Relaxed point defects in RbAg2I3 (Cmcm)

Each is one defect in a periodic cell, named by the atoms that it adds and removes. Nearby atoms may have rearranged, and its site needn't be the most stable one. Unless it was free, the lattice is the bulk crystal's, which may come from another functional.

Te in place of one I atom (Ag16I23Rb8Te, charge -1), loosely relaxed in r2SCAN+rVV10:
48
Lattice="0 0 11.5258 -11.0566 0 5.7629 0 -14.211 0" pbc="T T T"
I -2.203 -2.004 1.411
Ag -1.732 -6.9 2.857
Ag -3.55 -0.023 2.858
I -7.644 -5.193 4.178
I -2.202 -12.224 4.264
Rb -5.517 -9.984 4.313
I -5.53 -1.657 4.327
Rb -0.003 -3.148 4.36
I -3.414 -5.189 4.469
Ag -3.544 -14.205 5.74
Ag -1.995 -7.196 5.747
Ag -9.335 -6.912 5.769
Ag -7.512 -0.018 5.786
I -5.53 -12.57 7.194
Rb -11.05 -10.992 7.196
I -3.334 -9.183 7.214
I -7.762 -8.937 7.168
Te -11.053 -5.308 7.205
Rb -5.675 -4.185 7.199
I -8.86 -1.996 7.223
I -2.198 -1.996 7.178
Ag -9.311 -6.919 8.593
Ag -3.543 -0.004 8.631
Ag -2.003 -7.189 8.676
Ag -7.513 -0.007 8.653
I -3.405 -5.184 9.99
Rb 0.001 -3.148 10.048
I -8.839 -12.213 10.083
I -2.199 -12.223 10.095
Rb -5.517 -9.99 10.081
I -5.529 -1.654 10.087
I -11.055 -8.826 10.211
I -7.643 -5.19 10.185
Ag -9.048 -7.195 11.479
Ag -7.512 -0.004 11.54
Ag -3.546 -0.009 11.512
Ag -1.714 -6.915 11.557
I -7.701 -9.181 12.933
I -5.521 -12.569 12.959
Rb -11.051 -11.343 12.959
I -3.276 -8.935 12.983
I -11.051 -5.556 12.956
Rb -5.387 -4.183 12.961
I -8.868 -1.987 12.985
Ag -7.511 -14.206 14.426
Ag -9.05 -7.206 14.408
I -11.051 -8.839 15.716
I -8.834 -12.206 15.894

Te in place of one I atom (Ag16I23Rb8Te, charge +1), relaxed in r2SCAN+rVV10:
48
Lattice="0 0 11.5258 -11.0566 0 5.7629 0 -14.211 0" pbc="T T T"
Rb -0.021 -11.861 1.432
I -2.089 -1.753 1.53
Ag -1.014 -7.871 2.619
Ag -3.632 -14.059 2.883
I -2.363 -5.261 3.409
Rb -5.509 -10.116 4.341
I -5.511 -1.72 4.288
I -2.262 -12.104 4.389
I -8.662 -5.298 5.2
Ag -1.798 -7.037 5.614
Ag -3.674 -14.129 5.74
Ag -7.412 -14.092 5.763
Ag -10.051 -7.888 5.983
I -4.219 -7.736 6.848
I -2.171 -1.921 7.01
I -8.845 -1.857 7.119
Te -11.047 -5.409 7.19
Rb -5.391 -4.136 7.211
I -5.509 -12.467 7.282
I -8.103 -9.333 7.289
Ag -2.064 -6.92 8.517
Ag -3.61 -0.097 8.617
Ag -9.337 -7.166 8.722
Ag -7.442 -0.009 8.667
I -0.263 -8.963 9.422
I -7.725 -5.16 9.888
I -2.244 -12.28 9.975
Rb -5.545 -9.739 10.073
Rb -10.733 -2.773 10.081
Rb -0.282 -2.762 10.074
I -5.52 -1.705 10.126
I -8.812 -12.289 10.155
I -3.328 -5.116 10.28
I -10.845 -8.956 10.726
Ag -1.738 -7.156 11.417
Ag -3.599 -14.188 11.511
Ag -9.013 -6.963 11.635
Ag -7.421 -0.05 11.562
I -5.536 -12.436 12.892
I -2.966 -9.317 12.865
Rb -11.027 -12.663 12.967
I -11.042 -5.282 12.969
Rb -5.722 -4.245 12.974
I -8.88 -1.886 13.147
I -6.88 -7.862 13.304
Ag -7.366 -14.115 14.431
Ag -9.267 -7.085 14.541
I -8.774 -12.104 15.813

Te in place of one I atom (Ag16I23Rb8Te, charge +3), relaxed in r2SCAN+rVV10:
48
Lattice="0 0 11.5258 -11.0566 0 5.7629 0 -14.211 0" pbc="T T T"
I -2.13 -1.762 1.412
Te -0.014 -5.347 1.467
Ag -3.741 -14.209 2.873
Ag -1.501 -7.724 2.916
I -2.205 -5.057 3.577
Rb -5.523 -10.072 4.327
I -5.53 -1.884 4.299
I -2.207 -12.376 4.351
Rb -0.015 -1.514 4.389
I -0.027 -9.037 4.966
I -8.896 -5.055 5.1
Ag -9.598 -7.733 5.736
Ag -1.846 -6.921 5.774
Ag -3.654 -0.122 5.751
Ag -7.284 0 5.757
I -5.429 -12.493 7.196
Rb -11.046 -11.726 7.194
I -8.004 -9.401 7.221
I -4.156 -7.646 7.225
Rb -5.674 -4.147 7.206
I -2.339 -2.17 7.171
I -8.933 -1.742 7.228
Ag -9.647 -7.722 8.646
Ag -3.64 -0.139 8.612
Ag -7.304 -14.181 8.657
Ag -1.837 -6.942 8.665
I -8.9 -5.059 9.353
I -0.016 -9.055 9.46
I -2.218 -12.362 9.982
Rb -0.002 -1.554 9.983
I -8.784 -12.302 10.144
Rb -5.497 -10.058 10.075
I -5.531 -1.861 10.083
I -2.194 -5.08 10.856
Ag -3.739 -14.186 11.491
Ag -1.46 -7.73 11.529
Ag -9.23 -6.966 11.529
Ag -7.404 -0.101 11.533
Rb -5.432 -4.16 12.949
I -5.594 -12.492 12.962
Rb -11.007 -12.123 12.963
I -3.054 -9.439 12.969
I -6.918 -7.674 12.979
I -11.053 -5.22 12.987
I -8.76 -2.107 12.961
Ag -9.227 -6.943 14.431
Ag -7.402 -0.105 14.399
I -8.79 -12.335 15.817

Te in place of one I atom (Ag16I23Rb8Te, atomic moments summing to 0.7 μB), relaxed in r2SCAN+rVV10:
48
Lattice="0 0 11.5258 -11.0566 0 5.7629 0 -14.211 0" pbc="T T T"
I -2.251 -2.047 1.425
Ag -1.485 -6.996 2.911
Ag -3.552 -0.046 2.871
I -3.263 -5.134 4.244
I -2.214 -12.239 4.278
Rb -5.493 -10.011 4.307
I -5.545 -1.681 4.322
I -7.809 -5.147 4.399
I -0.012 -8.888 4.614
Ag -3.609 -14.193 5.746
Ag -9.584 -7.018 5.73
Ag -7.49 -14.204 5.772
Ag -2.009 -7.091 5.774
I -5.542 -12.511 7.208
Rb -11.051 -11.122 7.207
I -3.511 -8.978 7.211
I -7.95 -8.896 7.18
Te -11.046 -5.176 7.209
Rb -5.459 -4.239 7.196
I -8.838 -1.977 7.203
I -2.228 -1.978 7.174
Ag -7.505 -14.202 8.649
Ag -3.599 -14.209 8.629
Ag -2.025 -7.072 8.648
Ag -9.576 -7.017 8.669
I -0.032 -8.882 9.798
I -7.779 -5.156 9.997
Rb -0.04 -2.917 10.027
I -2.21 -12.253 10.097
I -8.804 -12.184 10.09
Rb -5.5 -10.009 10.093
Rb -11.034 -2.898 10.139
I -5.547 -1.683 10.075
I -3.313 -5.152 10.188
Ag -7.457 -14.188 11.532
Ag -9.044 -7.108 11.522
Ag -1.494 -6.982 11.508
Ag -3.562 -0.049 11.505
I -5.473 -12.539 12.958
Rb -11.042 -11.642 12.97
I -7.569 -9.015 12.952
I -3.102 -8.904 12.985
I -11.049 -5.459 12.973
Rb -5.64 -4.22 12.977
I -8.875 -1.917 12.998
Ag -7.462 -14.155 14.419
Ag -9.043 -7.13 14.404
I -8.789 -12.156 15.896

Te in place of one I atom (Ag16I23Rb8Te, charge +2, atomic moments summing to 0.7 μB), relaxed in r2SCAN+rVV10:
48
Lattice="0 0 11.5258 -11.0566 0 5.7629 0 -14.211 0" pbc="T T T"
Te -0.031 -5.397 1.473
I -2.242 -1.906 1.454
Ag -1.158 -7.811 2.791
Ag -3.693 -0.001 2.88
I -2.274 -5.19 3.559
I -2.136 -12.373 4.349
Rb -5.415 -10.135 4.316
I -5.59 -1.813 4.296
I -8.843 -5.124 5.119
Ag -7.375 -14.142 5.749
Ag -1.733 -7.03 5.703
Ag -3.683 -0.066 5.732
Ag -9.898 -7.777 5.886
I -4.132 -7.832 6.941
I -2.393 -2.16 7.074
I -5.454 -12.502 7.234
Rb -10.989 -11.748 7.187
Rb -5.529 -4.282 7.232
I -8.975 -1.736 7.154
I -8.017 -9.244 7.25
Ag -7.39 -14.208 8.646
Ag -2.02 -6.865 8.567
Ag -3.625 -0.148 8.606
Ag -9.377 -7.216 8.686
I -0.241 -8.965 9.505
I -8.189 -4.912 9.767
I -2.136 -12.446 10.009
Rb -0.213 -2.195 10.025
I -8.735 -12.259 10.141
Rb -5.462 -10.003 10.072
Rb -11.036 -2.048 10.108
I -5.567 -1.791 10.067
I -2.983 -4.998 10.433
I -10.795 -8.963 10.702
Ag -1.691 -7.228 11.519
Ag -7.416 -0.073 11.54
Ag -3.674 -0.041 11.492
Ag -9.003 -6.861 11.631
I -5.522 -12.502 12.924
I -2.957 -9.345 12.92
Rb -5.703 -4.231 12.903
Rb -10.944 -12.19 12.972
I -11.042 -5.224 12.985
I -8.876 -1.933 13.052
I -6.914 -7.813 13.278
Ag -7.424 -14.178 14.415
Ag -9.309 -7.016 14.508
I -8.704 -12.116 15.829

Sr in place of one Ag atom (Ag15I24Rb8Sr, charge +1), loosely relaxed in r2SCAN+rVV10:
48
Lattice="0 0 11.5258 -11.0566 0 5.7629 0 -14.211 0" pbc="T T T"
I -1.298 -0.921 1.226
Rb -0.299 -11.38 1.452
Ag -3.298 -14.137 2.89
Ag -1.786 -7.357 2.943
I -4.773 -2.095 3.989
Rb 0 -2.872 4.266
Rb -5.545 -9.775 4.431
I -3.227 -5.406 4.384
I -7.661 -5.165 4.386
I -2.399 -11.988 4.466
Sr -7.261 -0.276 4.58
Ag -3.572 -0.052 5.745
Ag -1.839 -7.367 5.849
Ag -9.07 -7.103 5.8
I -5.751 -12.753 7.009
I -8.457 -2.025 7.071
I -7.989 -9.303 7.188
I -0.028 -5.385 7.178
Rb -5.291 -4.28 7.179
Rb -0.589 -10.919 7.336
I -11.009 -5.491 7.342
I -1.956 -1.772 7.282
I -3.691 -8.771 7.423
Ag -3.506 -14.108 8.624
Ag -8.929 -7.137 8.67
Ag -1.985 -6.958 8.705
Ag -7.373 -0.143 8.866
I -2.673 -11.921 10.086
Rb -5.907 -10.253 10.107
I -0.08 -8.647 10.121
I -7.717 -5.056 10.066
I -5.272 -1.802 10.087
I -10.913 -8.896 10.168
I -3.267 -4.972 10.243
Rb -0.013 -3.221 10.193
I -9.003 -12.639 10.405
Ag -9.138 -7.004 11.521
Ag -3.686 -14.131 11.579
Ag -1.969 -7.049 11.621
Ag -6.927 -0.371 11.716
I -3.468 -9.018 12.962
I -7.708 -8.941 12.999
Rb -5.523 -5.691 13.007
Ag -8.745 -13.062 13.16
I -5.63 -12.602 13.37
I -8.686 -1.775 13.481
Ag -9.198 -7.02 14.438
I -9.188 -11.979 15.618

Sr in place of one Ag atom (Ag15I24Rb8Sr, charge -1), loosely relaxed in r2SCAN+rVV10:
48
Lattice="0 0 11.5258 -11.0566 0 5.7629 0 -14.211 0" pbc="T T T"
I -0.016 -5.722 1.292
Rb -0.014 -11.509 1.378
I -3.035 -9.472 1.599
Ag -2.025 -7.168 2.879
Ag -3.423 -0.387 2.898
Rb -6.392 -10.174 3.982
I -1.093 -13.499 4.244
I -3.301 -5.06 4.165
Rb -0.168 -3.004 4.284
I -0.012 -8.723 4.454
I -7.713 -5.254 4.52
I -5.568 -1.713 4.575
Ag -9.068 -7.391 5.717
Ag -3.334 -0.31 5.704
Ag -1.906 -6.937 5.768
I -4.622 -12.156 6.755
Sr -7.135 -14.207 7.046
Rb -1.148 -11.067 6.98
I -3.899 -8.338 7.195
Rb -5.286 -4.532 7.212
I -9.128 -2.318 7.327
I -7.962 -9.496 7.384
I -2.142 -2.287 7.35
Ag -9.042 -7.173 8.572
Ag -3.479 -0.119 8.571
Ag -1.804 -7.067 8.663
Ag -8.283 -11.976 9.169
I -5.652 -1.628 9.67
I -7.791 -5.105 9.875
I -2.172 -12.439 10.166
Rb -5.363 -10.321 10.329
I -3.347 -5.352 10.277
Ag -8.178 -0.045 10.413
Ag -3.794 -0.255 11.448
Ag -1.994 -7.447 11.52
Ag -8.936 -7.241 11.456
I -8.707 -10.942 12.254
I -8.725 -1.834 12.604
I -2.315 -2.3 12.671
I -6.521 -7.712 12.881
I -10.878 -5.501 12.978
Rb -5.688 -4.015 12.95
I -5.254 -12.781 13.242
Ag -8.108 -13.456 13.325
Ag -8.917 -7.239 14.335
I -10.925 -8.942 15.548
Rb -10.75 -2.865 15.768
I -8.857 -12.922 16.134

Sr in place of one Ag atom (Ag15I24Rb8Sr, charge +1), relaxed in HSE06:
48
Lattice="0 0 11.5258 -11.0566 0 5.7629 0 -14.211 0" pbc="T T T"
I -1.278 -0.906 1.23
Rb -0.299 -11.393 1.445
Ag -3.273 -14.138 2.886
Ag -1.793 -7.354 2.944
I -4.761 -2.075 4.004
Rb -5.543 -9.774 4.431
I -3.226 -5.413 4.37
I -7.658 -5.172 4.379
I -2.405 -11.992 4.465
Sr -7.269 -0.28 4.572
Ag -3.555 -0.062 5.738
Ag -1.851 -7.362 5.843
Ag -9.066 -7.109 5.802
I -5.745 -12.771 6.97
I -8.46 -2.049 7.022
I -7.968 -9.303 7.186
I -0.032 -5.389 7.184
Rb -5.289 -4.296 7.182
Rb -0.643 -10.903 7.345
I -11.008 -5.503 7.344
I -1.933 -1.761 7.274
I -3.703 -8.753 7.43
Ag -3.485 -14.1 8.617
Ag -8.901 -7.138 8.671
Ag -2.011 -6.93 8.709
Ag -7.398 -0.151 8.803
Rb -11.045 -2.862 10.017
I -2.698 -11.902 10.089
Rb -5.894 -10.249 10.107
I -0.086 -8.627 10.122
I -7.699 -5.068 10.072
I -5.274 -1.769 10.068
I -10.916 -8.878 10.17
Rb -0.037 -3.206 10.209
I -3.26 -4.96 10.267
I -8.993 -12.684 10.414
Ag -9.131 -6.999 11.531
Ag -3.656 -14.132 11.567
Ag -1.977 -7.039 11.617
Ag -6.942 -0.409 11.734
I -3.477 -8.998 12.961
I -7.679 -8.917 12.998
Rb -5.509 -5.675 13.017
Ag -8.806 -13.07 13.179
I -5.625 -12.651 13.379
I -8.685 -1.797 13.515
Ag -9.191 -7.017 14.44
I -9.211 -11.998 15.67

Sr in place of one Ag atom (Ag15I24Rb8Sr, charge -1), relaxed in HSE06:
48
Lattice="0 0 11.5258 -11.0566 0 5.7629 0 -14.211 0" pbc="T T T"
I -0.027 -5.742 1.3
Rb -0.056 -11.53 1.37
I -3.011 -9.489 1.621
Ag -2.042 -7.18 2.875
Ag -3.411 -0.379 2.877
Rb -6.38 -10.213 3.977
I -1.109 -13.504 4.228
I -3.294 -5.077 4.167
Rb -0.171 -3.019 4.284
I -0.019 -8.701 4.447
I -7.723 -5.243 4.531
I -8.848 -12.898 4.633
I -5.535 -1.697 4.597
Ag -9.073 -7.389 5.714
Ag -3.303 -0.317 5.706
Ag -1.911 -6.935 5.764
I -4.616 -12.179 6.782
Rb -1.146 -11.09 6.97
Sr -7.133 0.001 7.032
I -3.876 -8.371 7.189
Rb -5.299 -4.539 7.224
I -9.137 -2.301 7.33
I -7.947 -9.476 7.353
I -2.143 -2.291 7.376
Ag -9.046 -7.166 8.567
Ag -3.451 -0.116 8.571
Ag -1.815 -7.064 8.659
Ag -8.293 -11.941 9.187
I -5.634 -1.618 9.634
I -7.789 -5.098 9.881
I -2.169 -12.433 10.156
Rb -5.336 -10.292 10.349
I -3.376 -5.386 10.278
Ag -8.215 -0.092 10.379
Ag -3.799 -0.248 11.442
Ag -1.997 -7.47 11.517
Ag -8.923 -7.226 11.451
I -8.696 -10.95 12.272
I -8.74 -1.809 12.597
I -2.339 -2.298 12.653
I -6.531 -7.697 12.882
Rb -5.695 -4.023 12.939
I -10.886 -5.493 12.988
I -5.25 -12.79 13.24
Ag -8.121 -13.441 13.366
Ag -8.9 -7.213 14.338
I -10.925 -8.927 15.547
Rb -10.731 -2.84 15.762
